Relaxed structures from a DFT study of the reaction N-W(NtBu)2(NMe2)* + NH3 → N-W(NtBu)2(NH2)* + HNMe2 (co-reactant's ligand exchange; following N-H* + W(NtBu)2(NMe2)2 → N-W(NtBu)2(NMe2)* + HNMe2; the grafted W is bonded to one NH of the surface) on β-Si3N4(0001) with 6.0 NH2 and 6.0 NH per nm²

They can include metastable forms and reference structures, such as a clean host or a free molecule. Learned potentials proposed many of the starting structures, and made any amorphous part.

A slab (C10H68N72Si45W), relaxed in r2SCAN+rVV10 with the first 60 atoms held:
196
Lattice="13.1581 0 0 -6.5791 11.3953 0 0 0 27.5" pbc="T T F"
H 10.907 0.976 6
H 6.859 1.361 6
H 1.971 1.461 6
H 4.328 4.775 6
H 0.28 5.159 6
H 8.55 5.26 6
H -2.251 8.573 6
H 6.859 8.958 6
H 1.971 9.058 6
H 4.546 1.866 6.36
H -0.657 2.727 6.36
H 9.269 3.005 6.359
H -2.033 5.664 6.36
H 5.922 6.525 6.36
H 2.689 6.803 6.359
H 4.546 9.463 6.36
H -0.657 10.323 6.36
H -3.89 10.602 6.359
N 8.772 0 7.197
Si 10.487 0.212 7.197
Si 7.731 1.379 7.197
Si 1.52 2.207 7.197
N -0.203 2.392 7.197
N 4.609 2.426 7.197
N 8.752 2.779 7.197
N 2.193 3.798 7.197
Si 3.908 4.011 7.197
Si 1.152 5.177 7.197
Si 8.099 6.006 7.197
N -1.97 6.225 7.197
N 6.376 6.191 7.197
N 2.173 6.577 7.197
N -4.386 7.597 7.197
Si -2.672 7.809 7.197
Si 7.731 8.975 7.197
Si 1.52 9.804 7.197
N -0.203 9.989 7.197
N 4.609 10.023 7.197
N -4.406 10.375 7.197
N 4.386 0 8.649
N 10.985 1.02 8.649
N 1.97 1.372 8.649
N 6.783 1.406 8.649
Si 5.059 1.591 8.649
Si -1.152 2.42 8.649
Si 9.251 3.586 8.649
N -2.193 3.799 8.649
N 4.406 4.818 8.649
N 0.203 5.205 8.649
N 8.549 5.171 8.649
Si -1.52 5.389 8.649
Si 5.427 6.218 8.649
Si 2.672 7.384 8.649
N 4.386 7.597 8.649
N -2.173 8.617 8.649
N 1.97 8.969 8.649
N 6.782 9.003 8.649
Si 5.059 9.188 8.649
Si -1.152 10.017 8.649
Si -3.908 11.183 8.649
Si 10.491 0.2 10.098
Si 7.738 1.39 10.102
Si 1.506 2.209 10.102
N -0.218 2.396 10.095
N 4.614 2.412 10.094
N 8.761 2.792 10.095
N 2.192 3.8 10.132
Si 3.913 3.998 10.101
Si 1.159 5.19 10.104
Si 8.086 6.006 10.102
N -1.96 6.211 10.096
N 6.361 6.189 10.094
N 2.183 6.591 10.097
N -4.387 7.597 10.129
Si -2.666 7.796 10.1
Si 7.738 8.987 10.101
Si 1.505 9.803 10.104
N -0.22 9.987 10.095
N 4.615 10.008 10.095
N -4.401 10.39 10.094
N 2.192 11.393 10.125
N 10.991 1.004 11.547
N 4.381 0 11.644
N 1.95 1.379 11.558
N 6.792 1.423 11.552
Si 5.075 1.584 11.554
Si -1.163 2.409 11.556
Si 9.247 3.603 11.558
N 4.412 4.797 11.557
N 0.22 5.227 11.564
N 8.533 5.177 11.556
Si -1.502 5.388 11.56
Si 5.418 6.203 11.555
Si 2.67 7.401 11.557
N 4.389 7.595 11.649
N -2.173 8.601 11.552
N 1.946 8.969 11.564
N 6.794 9.016 11.555
Si 5.075 9.182 11.554
Si -1.168 10.006 11.554
Si -3.916 11.2 11.555
N -2.192 3.8 11.652
N -0.16 2.416 12.941
N 4.57 2.444 12.941
N 8.744 2.735 12.941
N 6.423 6.218 12.938
N -2.014 6.256 12.94
N -0.168 10.019 12.935
N 4.558 10.051 12.932
N -4.411 10.326 12.938
Si 10.469 0.229 13.005
Si 7.717 1.369 13.019
Si 1.535 2.208 13.023
Si 3.903 4.012 13.016
Si 1.149 5.162 13.027
Si 8.118 6.007 13.02
N 2.203 6.518 12.953
Si -2.683 7.827 13.016
Si 7.722 8.961 13.018
Si 1.526 9.827 13.018
N 8.767 0.009 13.14
N 2.197 3.797 13.186
N 8.77 7.599 13.181
H 4.173 1.811 13.633
H 9.497 2.684 13.628
H -0.513 3.071 13.637
H -2.423 5.625 13.629
H 2.997 6.397 13.585
H 6.084 6.9 13.616
H 4.192 9.426 13.647
H -3.654 10.285 13.62
H -0.522 10.672 13.633
H 1.951 7.967 14.27
N 10.884 1.111 14.427
N 6.754 1.267 14.448
N 2.093 1.377 14.434
N 4.356 4.916 14.422
N 0.152 5.107 14.438
N 8.676 5.181 14.433
N -2.263 8.729 14.428
N 6.72 8.887 14.426
H 5.343 5.111 14.527
N 1.983 8.977 14.456
H 1.773 0.429 14.568
H 11.864 1.275 14.609
H 8.367 4.23 14.575
H -0.506 5.864 14.568
H -1.287 8.887 14.642
H 6.073 9.644 14.594
H 6.119 2.023 14.656
H 10.412 0.715 15.232
H -2.77 8.43 15.249
H 7.296 0.986 15.259
H 2.021 1.915 15.286
H 3.966 4.552 15.281
H 0.656 4.908 15.291
H 8.619 5.721 15.285
H 7.2 8.618 15.274
H 4.847 6.966 16.194
H 9.499 2.235 16.407
W 1.797 9.358 16.376
H -1.947 10.059 16.762
N 2.223 11.033 16.813
H 2.832 5.538 16.877
H -0.583 11.168 16.915
H 11.386 0.572 17.031
H -1.546 7.635 16.964
N -0.062 9.135 16.963
H 0.111 7.05 17.158
C 4.959 7.27 17.236
N 2.709 8.122 17.225
H 7.965 2.155 17.288
H 5.374 8.28 17.254
C -0.984 10.218 17.262
C 9.043 2.001 17.37
C -0.573 7.854 17.422
H 5.658 6.592 17.734
C 9.341 0.557 17.797
C 3.007 5.838 17.912
C 3.597 7.255 17.941
C 10.851 0.347 17.955
H 9.432 2.702 18.113
H 4.472 10.703 18.22
H -1.17 10.283 18.344
H 3.687 5.124 18.383
H 2.054 5.813 18.444
H -0.709 7.853 18.513
H 11.246 0.993 18.742
H 7.574 0.395 19.045
C 8.655 0.278 19.141
C 3.743 7.725 19.391
H 4.177 8.725 19.425
H 2.284 10.651 19.462
H 9.013 0.969 19.909
H 2.766 7.757 19.878
H 4.39 7.047 19.953

A slab (C10H68N72Si45W), relaxed in r2SCAN+rVV10 with the first 60 atoms held:
196
Lattice="13.1581 0 0 -6.5791 11.3953 0 0 0 27.5" pbc="T T F"
H 10.907 0.976 6
H 6.859 1.361 6
H 1.971 1.461 6
H 4.328 4.775 6
H 0.28 5.159 6
H 8.55 5.26 6
H -2.251 8.573 6
H 6.859 8.958 6
H 1.971 9.058 6
H 4.546 1.866 6.36
H -0.657 2.727 6.36
H 9.269 3.005 6.359
H -2.033 5.664 6.36
H 5.922 6.525 6.36
H 2.689 6.803 6.359
H 4.546 9.463 6.36
H -0.657 10.323 6.36
H -3.89 10.602 6.359
N 8.772 0 7.197
Si 10.487 0.212 7.197
Si 7.731 1.379 7.197
Si 1.52 2.207 7.197
N -0.203 2.392 7.197
N 4.609 2.426 7.197
N 8.752 2.779 7.197
N 2.193 3.798 7.197
Si 3.908 4.011 7.197
Si 1.152 5.177 7.197
Si 8.099 6.006 7.197
N -1.97 6.225 7.197
N 6.376 6.191 7.197
N 2.173 6.577 7.197
N -4.386 7.597 7.197
Si -2.672 7.809 7.197
Si 7.731 8.975 7.197
Si 1.52 9.804 7.197
N -0.203 9.989 7.197
N 4.609 10.023 7.197
N -4.406 10.375 7.197
N 4.386 0 8.649
N 10.985 1.02 8.649
N 1.97 1.372 8.649
N 6.783 1.406 8.649
Si 5.059 1.591 8.649
Si -1.152 2.42 8.649
Si 9.251 3.586 8.649
N -2.193 3.799 8.649
N 4.406 4.818 8.649
N 0.203 5.205 8.649
N 8.549 5.171 8.649
Si -1.52 5.389 8.649
Si 5.427 6.218 8.649
Si 2.672 7.384 8.649
N 4.386 7.597 8.649
N -2.173 8.617 8.649
N 1.97 8.969 8.649
N 6.782 9.003 8.649
Si 5.059 9.188 8.649
Si -1.152 10.017 8.649
Si -3.908 11.183 8.649
Si 10.492 0.2 10.102
Si 7.74 1.389 10.098
Si 1.505 2.208 10.102
N -0.22 2.392 10.096
N 4.616 2.414 10.094
N 8.762 2.792 10.095
N 2.192 3.799 10.13
Si 3.913 3.999 10.101
Si 1.159 5.189 10.101
Si 8.086 6.006 10.102
N -1.962 6.21 10.095
N 6.36 6.19 10.096
N 2.182 6.591 10.097
N -4.386 7.596 10.129
Si -2.665 7.796 10.102
Si 7.739 8.987 10.1
Si 1.507 9.803 10.103
N -0.218 9.986 10.093
N 4.617 10.008 10.097
N -4.399 10.389 10.094
N 2.193 11.393 10.124
N 6.795 1.42 11.544
N 4.386 0.002 11.643
N 10.989 1 11.556
N 1.953 1.377 11.556
Si 5.078 1.587 11.554
Si -1.164 2.404 11.559
Si 9.244 3.6 11.559
N 4.408 4.802 11.558
N 0.216 5.218 11.556
N 8.532 5.176 11.557
Si -1.506 5.382 11.557
Si 5.417 6.205 11.558
Si 2.667 7.4 11.559
N -2.169 8.6 11.555
N 1.95 8.972 11.563
N 6.796 9.014 11.554
Si 5.076 9.183 11.558
Si -1.165 10.006 11.551
Si -3.91 11.201 11.553
N 10.964 3.795 11.654
N 4.386 7.596 11.657
N -0.16 2.406 12.942
N 4.574 2.453 12.939
N 8.737 2.732 12.943
N 6.423 6.216 12.942
N -2.016 6.251 12.938
N 2.179 6.517 12.947
N -0.164 10.018 12.931
N 4.571 10.054 12.942
N -4.4 10.324 12.935
Si 10.475 0.23 13.023
Si 7.717 1.361 13.009
Si 1.535 2.202 13.022
Si 3.899 4.017 13.017
Si 1.142 5.152 13.018
Si 8.12 6.008 13.021
Si -2.676 7.825 13.02
Si 7.731 8.962 13.01
Si 1.528 9.824 13.019
N 8.773 0.004 13.15
N 2.194 3.793 13.183
N -4.382 7.598 13.181
H 4.182 1.818 13.632
H 9.49 2.681 13.629
H -0.51 3.065 13.636
H -2.436 5.619 13.619
H 2.956 6.429 13.604
H 6.085 6.896 13.623
H -3.645 10.282 13.619
H -0.512 10.685 13.619
H 4.237 9.424 13.667
H 1.733 7.971 14.318
N 10.874 1.117 14.447
N 6.731 1.232 14.413
N 2.1 1.376 14.433
N 4.332 4.923 14.431
N 0.134 5.083 14.418
N 8.682 5.181 14.431
N -2.236 8.721 14.432
N 6.743 8.893 14.428
H -0.536 5.829 14.541
N 1.958 8.962 14.459
H 1.785 0.426 14.571
H 8.378 4.229 14.575
H 5.315 5.12 14.559
H -1.255 8.909 14.582
H 6.09 9.646 14.592
H 11.844 1.297 14.657
H 6.106 1.979 14.671
H 7.217 0.825 15.202
H 10.346 0.828 15.263
H 2.032 1.915 15.285
H 3.917 4.564 15.281
H 0.619 4.875 15.279
H 8.645 5.719 15.285
H -2.673 8.389 15.281
H 7.276 8.686 15.262
H 3.933 6.993 16.327
H 8.105 2.307 16.432
H 5.609 7.517 16.38
W 2.313 9.369 16.351
H -0.791 6.877 16.611
N 4.205 9.039 16.749
N 2.047 11.068 16.812
C 4.628 7.651 16.851
H 6.114 0.724 16.985
H 6.149 9.811 16.958
H 1.359 5.6 17.186
H 4.839 10.979 17.209
H 9.619 2.118 17.32
N 1.386 8.225 17.311
C 8.533 2.036 17.398
C 5.143 9.948 17.375
C -0.806 7.274 17.628
H -1.267 8.263 17.602
C 8.134 0.611 17.804
C 6.611 0.489 17.927
H 4.691 7.329 17.901
H 8.187 2.754 18.146
C 1.277 5.99 18.202
C 0.623 7.378 18.177
H -0.234 10.862 18.201
H -1.414 6.616 18.254
H 5.212 9.772 18.459
H 2.282 6.055 18.622
H 6.236 1.169 18.695
H 0.69 5.292 18.803
H 9.864 0.352 19.089
C 8.777 0.277 19.157
H 1.941 10.653 19.451
C 0.596 7.958 19.594
H 0.122 8.94 19.594
H 8.431 0.967 19.93
H 1.613 8.065 19.976
H 0.037 7.303 20.268

A slab (C10H68N72Si45W), relaxed in r2SCAN+rVV10 with the first 60 atoms held:
196
Lattice="13.1581 0 0 -6.5791 11.3953 0 0 0 27.5" pbc="T T F"
H 10.907 0.976 6
H 6.859 1.361 6
H 1.971 1.461 6
H 4.328 4.775 6
H 0.28 5.159 6
H 8.55 5.26 6
H -2.251 8.573 6
H 6.859 8.958 6
H 1.971 9.058 6
H 4.546 1.866 6.36
H -0.657 2.727 6.36
H 9.269 3.005 6.359
H -2.033 5.664 6.36
H 5.922 6.525 6.36
H 2.689 6.803 6.359
H 4.546 9.463 6.36
H -0.657 10.323 6.36
H -3.89 10.602 6.359
N 8.772 0 7.197
Si 10.487 0.212 7.197
Si 7.731 1.379 7.197
Si 1.52 2.207 7.197
N -0.203 2.392 7.197
N 4.609 2.426 7.197
N 8.752 2.779 7.197
N 2.193 3.798 7.197
Si 3.908 4.011 7.197
Si 1.152 5.177 7.197
Si 8.099 6.006 7.197
N -1.97 6.225 7.197
N 6.376 6.191 7.197
N 2.173 6.577 7.197
N -4.386 7.597 7.197
Si -2.672 7.809 7.197
Si 7.731 8.975 7.197
Si 1.52 9.804 7.197
N -0.203 9.989 7.197
N 4.609 10.023 7.197
N -4.406 10.375 7.197
N 4.386 0 8.649
N 10.985 1.02 8.649
N 1.97 1.372 8.649
N 6.783 1.406 8.649
Si 5.059 1.591 8.649
Si -1.152 2.42 8.649
Si 9.251 3.586 8.649
N -2.193 3.799 8.649
N 4.406 4.818 8.649
N 0.203 5.205 8.649
N 8.549 5.171 8.649
Si -1.52 5.389 8.649
Si 5.427 6.218 8.649
Si 2.672 7.384 8.649
N 4.386 7.597 8.649
N -2.173 8.617 8.649
N 1.97 8.969 8.649
N 6.782 9.003 8.649
Si 5.059 9.188 8.649
Si -1.152 10.017 8.649
Si -3.908 11.183 8.649
N 8.774 0 10.125
Si 10.495 0.2 10.104
Si 7.739 1.389 10.098
Si 1.505 2.207 10.104
N -0.22 2.393 10.096
N 4.614 2.412 10.095
N 8.762 2.791 10.095
N 2.192 3.797 10.132
Si 3.913 3.998 10.102
Si 1.16 5.189 10.101
Si 8.085 6.006 10.101
N -1.961 6.213 10.094
N 6.36 6.186 10.094
N 2.183 6.588 10.094
N -4.386 7.596 10.129
Si -2.666 7.798 10.101
Si 7.739 8.987 10.1
Si 1.506 9.805 10.102
N -0.22 9.99 10.095
N 4.619 10.01 10.095
N -4.399 10.391 10.096
N 6.793 1.42 11.548
N 10.997 0.999 11.563
N 1.942 1.376 11.564
Si 5.075 1.587 11.557
Si -1.166 2.411 11.557
Si 9.248 3.602 11.554
N -2.192 3.802 11.649
N 4.409 4.798 11.558
N 0.218 5.221 11.557
N 8.532 5.174 11.555
Si -1.502 5.389 11.555
Si 5.416 6.202 11.555
Si 2.67 7.401 11.554
N 4.389 7.593 11.643
N -2.171 8.6 11.556
N 1.95 8.969 11.552
N 6.796 9.011 11.552
Si 5.077 9.179 11.554
Si -1.165 10.005 11.558
Si -3.915 11.199 11.56
N 4.383 0.001 11.652
N 4.566 2.452 12.94
N 8.755 2.72 12.932
N 6.421 6.209 12.939
N -2.018 6.252 12.937
N 2.178 6.534 12.94
N -0.162 10.005 12.94
N 4.565 10.038 12.934
N -4.411 10.322 12.94
Si 10.463 0.205 13.018
Si 7.725 1.355 13.005
Si 1.534 2.213 13.028
N -0.167 2.447 12.953
Si 3.899 4.024 13.023
Si 1.153 5.173 13.016
Si 8.115 6.004 13.018
Si -2.683 7.825 13.02
Si 7.721 8.956 13.016
Si 1.534 9.797 13.019
N 2.187 11.386 13.141
N 2.191 3.802 13.187
N 8.771 7.593 13.181
H 4.177 1.819 13.637
H 9.477 2.718 13.648
H -0.46 3.195 13.586
H -2.438 5.617 13.615
H 2.925 6.506 13.633
H 6.077 6.885 13.621
H 4.18 9.405 13.634
H -3.66 10.283 13.629
H -0.495 10.68 13.628
H 11.867 1.498 14.265
N 6.754 1.276 14.428
N 2.08 1.376 14.438
N 4.338 4.922 14.435
N 0.143 5.116 14.421
N 8.68 5.175 14.427
N -2.246 8.721 14.433
N 6.73 8.869 14.427
N 2.102 9.014 14.449
N 10.974 1.025 14.454
H -0.52 5.873 14.523
H 1.755 0.428 14.566
H 6.121 2.042 14.608
H 8.348 4.237 14.598
H 5.319 5.117 14.572
H -1.268 8.929 14.575
H 6.107 9.636 14.645
H 1.765 8.085 14.655
H 7.331 1.065 15.233
H 7.242 8.575 15.247
H 1.996 1.91 15.292
H 3.905 4.591 15.286
H 0.652 4.964 15.281
H 8.677 5.726 15.274
H -2.686 8.403 15.285
H 2.068 9.623 15.261
H -1.878 4.49 16.186
W 10.743 0.666 16.373
H -0.118 10.947 16.428
H 5.397 8.456 16.741
N 9.076 0.21 16.814
H 0.385 3.437 16.786
H 3.759 9.095 16.885
H 7.017 2.018 17.037
H 7.307 9.994 16.983
N 5.272 10.551 16.957
H 0.422 0.329 17.176
N 11.376 2.065 17.224
C -2.155 4.442 17.24
C 4.78 9.212 17.241
H 9.921 4.306 17.303
H 0.714 9.649 17.3
C 0.32 10.664 17.387
C 6.632 10.733 17.433
H -1.89 5.386 17.724
C 8.016 0.235 17.804
C 0.079 3.454 17.834
C -1.443 3.268 17.923
C 7.465 1.656 17.963
H -0.474 10.659 18.138
H 8.275 2.335 18.237
H 0.384 4.403 18.282
H 4.806 9.011 18.322
H 0.591 2.643 18.356
H 6.686 10.612 18.525
H 6.703 1.685 18.745
H 2.442 10.166 19.049
C 2.024 11.17 19.146
C 11.289 3.166 19.39
H 9.401 0.451 19.457
H 10.207 3.045 19.464
H 11.764 2.304 19.863
H -1.582 4.067 19.939
H 1.253 11.153 19.921

A slab (C10H71N73Si45W), relaxed in r2SCAN+rVV10 with the first 60 atoms held:
200
Lattice="13.1581 0 0 -6.5791 11.3953 0 0 0 27.5" pbc="T T F"
H 10.907 0.976 6
H 6.859 1.361 6
H 1.971 1.461 6
H 4.328 4.775 6
H 0.28 5.159 6
H 8.55 5.26 6
H -2.251 8.573 6
H 6.859 8.958 6
H 1.971 9.058 6
H 4.546 1.866 6.36
H -0.657 2.727 6.36
H 9.269 3.005 6.359
H -2.033 5.664 6.36
H 5.922 6.525 6.36
H 2.689 6.803 6.359
H 4.546 9.463 6.36
H -0.657 10.323 6.36
H -3.89 10.602 6.359
N 8.772 0 7.197
Si 10.487 0.212 7.197
Si 7.731 1.379 7.197
Si 1.52 2.207 7.197
N -0.203 2.392 7.197
N 4.609 2.426 7.197
N 8.752 2.779 7.197
N 2.193 3.798 7.197
Si 3.908 4.011 7.197
Si 1.152 5.177 7.197
Si 8.099 6.006 7.197
N -1.97 6.225 7.197
N 6.376 6.191 7.197
N 2.173 6.577 7.197
N -4.386 7.597 7.197
Si -2.672 7.809 7.197
Si 7.731 8.975 7.197
Si 1.52 9.804 7.197
N -0.203 9.989 7.197
N 4.609 10.023 7.197
N -4.406 10.375 7.197
N 4.386 0 8.649
N 10.985 1.02 8.649
N 1.97 1.372 8.649
N 6.783 1.406 8.649
Si 5.059 1.591 8.649
Si -1.152 2.42 8.649
Si 9.251 3.586 8.649
N -2.193 3.799 8.649
N 4.406 4.818 8.649
N 0.203 5.205 8.649
N 8.549 5.171 8.649
Si -1.52 5.389 8.649
Si 5.427 6.218 8.649
Si 2.672 7.384 8.649
N 4.386 7.597 8.649
N -2.173 8.617 8.649
N 1.97 8.969 8.649
N 6.782 9.003 8.649
Si 5.059 9.188 8.649
Si -1.152 10.017 8.649
Si -3.908 11.183 8.649
N 8.774 0.002 10.124
Si 10.496 0.202 10.109
Si 7.739 1.388 10.1
Si 1.506 2.207 10.102
N -0.219 2.393 10.094
N 4.614 2.412 10.094
N 8.761 2.792 10.094
N 2.193 3.798 10.133
Si 3.915 3.999 10.102
Si 1.161 5.189 10.1
Si 8.085 6.006 10.1
N -1.962 6.21 10.097
N 6.361 6.19 10.094
N 2.182 6.589 10.095
N -4.385 7.596 10.132
Si -2.664 7.798 10.103
Si 7.737 8.987 10.102
Si 1.507 9.808 10.1
N -0.219 9.989 10.094
N 4.621 10.012 10.095
N -4.397 10.388 10.094
N 6.792 1.419 11.55
N 1.951 8.976 11.548
N 10.996 0.998 11.568
N 1.953 1.373 11.556
Si 5.075 1.585 11.554
Si -1.164 2.402 11.554
Si 9.246 3.595 11.556
N 4.414 4.803 11.557
N 0.218 5.217 11.558
N 8.534 5.172 11.555
Si -1.503 5.384 11.555
Si 5.412 6.213 11.552
Si 2.668 7.41 11.553
N 4.386 7.603 11.645
N -2.165 8.596 11.559
N 6.797 9.015 11.557
Si 5.075 9.192 11.56
Si -1.157 10.003 11.561
Si -3.908 11.195 11.556
N -2.191 11.392 11.649
N -2.192 3.797 11.661
N -0.144 2.442 12.931
N 4.559 2.451 12.934
N 8.747 2.721 12.937
N -2.011 6.249 12.943
N 6.418 6.228 12.934
N 2.176 6.532 12.935
N -0.155 10.003 12.943
N 4.565 10.051 12.945
N -4.4 10.317 12.937
Si 7.715 1.352 13.016
Si 1.552 2.209 13.018
Si 3.907 4.027 13.021
Si 1.163 5.167 13.007
Si 8.109 6.011 13.005
Si -2.676 7.826 13.024
Si 7.729 8.956 13.017
Si 1.543 9.804 13.019
Si 10.473 0.229 13.054
N 8.77 0 13.154
N 2.201 3.801 13.184
N -4.38 7.589 13.186
H 4.157 1.818 13.625
H 9.503 2.657 13.616
H -0.448 3.171 13.571
H -2.421 5.621 13.629
H 2.916 6.519 13.634
H 6.088 6.918 13.61
H 4.14 9.413 13.618
H -3.648 10.284 13.625
H -0.481 10.681 13.633
H 11.908 1.428 14.316
N 6.724 1.278 14.425
N 2.098 1.376 14.429
N 4.347 4.923 14.434
N 0.171 5.123 14.443
N 8.605 5.147 14.439
N -2.24 8.719 14.433
N 6.721 8.882 14.416
N 2.135 9.008 14.418
N 10.962 1.072 14.467
H 6.05 2.025 14.525
H 8.186 4.224 14.516
H 5.325 5.147 14.548
H -0.458 5.914 14.53
H 6.03 9.613 14.51
H 1.762 0.434 14.569
H -1.269 8.953 14.577
H 1.798 8.099 14.688
H 10.217 4.047 15.23
H 2.327 9.627 15.198
H 7.292 1.214 15.266
H 2.033 1.917 15.28
H -1.328 3.77 15.31
H 3.953 4.562 15.292
H 0.746 5.046 15.275
H 8.39 5.689 15.269
H -2.693 8.432 15.289
H 7.206 8.717 15.287
N 10.944 3.582 15.783
W 10.42 1.339 16.406
H 6.761 3.642 16.376
H 5.33 10.27 16.357
H 4.197 8.911 16.461
H -2.17 4.091 16.659
N 3.349 10.829 16.751
C 4.451 9.895 16.88
N 8.867 2.048 16.951
H 6.153 2.151 17.108
H 0.642 3.177 17.06
H 1.126 0.673 17.273
C 6.681 3.085 17.313
H 8.874 4.734 17.306
H 1.959 9.333 17.271
H 1.332 10.992 17.286
N 11.789 1.521 17.503
C 2.201 10.378 17.512
C 8.073 2.8 17.893
H 4.73 9.756 17.938
H 6.083 3.671 18.016
C 0.3 3.166 18.099
H -0.435 3.964 18.23
C 8.768 4.132 18.21
C 0.757 0.713 18.3
C -0.32 1.8 18.431
H -6.243 11.133 18.548
H 9.76 3.945 18.629
H 2.389 10.421 18.597
H 1.151 3.377 18.751
H 8.188 4.706 18.936
H 1.598 0.914 18.969
H 7.392 1.071 19.019
C 7.927 2.004 19.197
H 8.914 1.763 19.598
C -0.872 1.814 19.86
H 7.373 2.582 19.94
H 11.521 2.585 19.962
H 11.832 0.849 20.092
H -0.078 2.011 20.586

A slab (C10H71N73Si45W), relaxed in r2SCAN+rVV10 with the first 60 atoms held:
200
Lattice="13.1581 0 0 -6.5791 11.3953 0 0 0 27.5" pbc="T T F"
H 10.907 0.976 6
H 6.859 1.361 6
H 1.971 1.461 6
H 4.328 4.775 6
H 0.28 5.159 6
H 8.55 5.26 6
H -2.251 8.573 6
H 6.859 8.958 6
H 1.971 9.058 6
H 4.546 1.866 6.36
H -0.657 2.727 6.36
H 9.269 3.005 6.359
H -2.033 5.664 6.36
H 5.922 6.525 6.36
H 2.689 6.803 6.359
H 4.546 9.463 6.36
H -0.657 10.323 6.36
H -3.89 10.602 6.359
N 8.772 0 7.197
Si 10.487 0.212 7.197
Si 7.731 1.379 7.197
Si 1.52 2.207 7.197
N -0.203 2.392 7.197
N 4.609 2.426 7.197
N 8.752 2.779 7.197
N 2.193 3.798 7.197
Si 3.908 4.011 7.197
Si 1.152 5.177 7.197
Si 8.099 6.006 7.197
N -1.97 6.225 7.197
N 6.376 6.191 7.197
N 2.173 6.577 7.197
N -4.386 7.597 7.197
Si -2.672 7.809 7.197
Si 7.731 8.975 7.197
Si 1.52 9.804 7.197
N -0.203 9.989 7.197
N 4.609 10.023 7.197
N -4.406 10.375 7.197
N 4.386 0 8.649
N 10.985 1.02 8.649
N 1.97 1.372 8.649
N 6.783 1.406 8.649
Si 5.059 1.591 8.649
Si -1.152 2.42 8.649
Si 9.251 3.586 8.649
N -2.193 3.799 8.649
N 4.406 4.818 8.649
N 0.203 5.205 8.649
N 8.549 5.171 8.649
Si -1.52 5.389 8.649
Si 5.427 6.218 8.649
Si 2.672 7.384 8.649
N 4.386 7.597 8.649
N -2.173 8.617 8.649
N 1.97 8.969 8.649
N 6.782 9.003 8.649
Si 5.059 9.188 8.649
Si -1.152 10.017 8.649
Si -3.908 11.183 8.649
N 8.775 0.002 10.126
Si 10.496 0.203 10.112
Si 7.739 1.388 10.101
Si 1.506 2.207 10.101
N -0.22 2.392 10.096
N 4.615 2.413 10.094
N 8.762 2.791 10.094
N 2.193 3.798 10.132
Si 3.915 3.999 10.102
Si 1.161 5.189 10.1
Si 8.085 6.007 10.097
N -1.962 6.21 10.096
N 6.361 6.191 10.093
N 2.181 6.59 10.095
N -4.385 7.597 10.132
Si -2.664 7.798 10.103
Si 7.738 8.988 10.101
Si 1.507 9.808 10.1
N -0.218 9.99 10.094
N 4.621 10.012 10.096
N -4.396 10.387 10.094
N 8.536 5.172 11.549
N 1.951 8.976 11.549
N 10.996 0.997 11.574
N 1.953 1.373 11.554
N 6.793 1.42 11.551
Si 5.076 1.586 11.554
Si -1.163 2.401 11.558
Si 9.248 3.595 11.555
N 4.413 4.803 11.556
N 0.216 5.214 11.557
Si -1.503 5.383 11.555
Si 5.412 6.213 11.552
Si 2.665 7.408 11.556
N 4.385 7.602 11.647
N -2.162 8.597 11.558
N 6.797 9.015 11.555
Si 5.075 9.191 11.56
Si -1.156 10.004 11.56
Si -3.907 11.196 11.555
N -2.19 11.393 11.649
N -2.191 3.796 11.661
N -0.146 2.437 12.937
N 4.559 2.451 12.934
N 8.75 2.721 12.937
N -2.01 6.249 12.942
N 6.421 6.228 12.931
N 2.169 6.529 12.936
N -0.153 10.005 12.943
N 4.566 10.048 12.947
N -4.399 10.318 12.935
Si 7.717 1.352 13.017
Si 1.551 2.207 13.017
Si 3.905 4.028 13.021
Si 1.157 5.162 13.009
Si 8.113 6.015 12.996
Si -2.673 7.826 13.022
Si 7.731 8.957 13.013
Si 1.544 9.804 13.021
Si 10.477 0.227 13.062
N 8.772 0 13.161
N 2.199 3.8 13.184
N -4.377 7.592 13.178
H 4.147 1.819 13.62
H 9.504 2.661 13.618
H -0.452 3.162 13.583
H -2.421 5.621 13.628
H 2.91 6.516 13.635
H 6.094 6.92 13.606
H 4.14 9.408 13.618
H -3.647 10.283 13.623
H -0.482 10.681 13.634
N 6.725 1.283 14.427
N 2.109 1.374 14.421
H 11.908 1.416 14.352
N 4.346 4.925 14.432
N 0.16 5.106 14.444
N 8.614 5.151 14.425
N -2.24 8.719 14.433
N 6.725 8.876 14.41
N 2.134 9.002 14.416
N 10.963 1.054 14.491
H 6.041 2.021 14.522
H 8.179 4.236 14.494
H 5.323 5.151 14.548
H -0.466 5.898 14.539
H 6.031 9.603 14.509
H 1.773 0.431 14.559
H -1.268 8.95 14.578
H 1.801 8.091 14.683
H 2.36 9.609 15.196
H 7.296 1.214 15.267
H 2.029 1.913 15.272
H 10.133 4.026 15.302
H 3.947 4.57 15.291
H 0.737 5.022 15.274
H 8.387 5.691 15.252
H -2.691 8.425 15.287
H 7.207 8.701 15.281
H -1.424 3.728 15.444
N 10.829 3.541 15.878
H 6.897 3.586 16.297
H 4.403 8.859 16.346
W 10.4 1.244 16.438
H 5.469 10.277 16.382
H -2.317 4.021 16.772
C 4.596 9.819 16.846
N 3.451 10.703 16.75
N 8.793 1.818 16.979
H 0.79 2.919 17.148
H 8.222 4.446 17.103
H 1.209 1.199 17.228
H 6.179 1.262 17.183
H 1.415 10.692 17.241
C 7.379 3.771 17.26
H 2.2 9.105 17.305
C 2.333 10.176 17.509
N 11.745 1.489 17.556
C 0.912 2.065 17.821
C 7.867 2.457 17.881
H 6.661 4.266 17.92
H 4.85 9.612 17.898
C 6.654 1.545 18.124
C -0.413 1.772 18.539
H 1.707 2.292 18.536
H 6.955 0.638 18.648
H 2.492 10.279 18.595
H 5.916 2.065 18.74
H -0.964 3.862 18.76
H 6.661 11.082 18.863
H 9.378 3.447 19.075
C 8.546 2.756 19.221
C -0.814 2.982 19.39
C -0.236 0.548 19.45
H 8.943 1.835 19.653
H 11.975 0.303 19.934
H 11.417 2.777 19.924
H 7.842 3.204 19.927
H -0.035 3.215 20.119
H 0.513 0.745 20.221
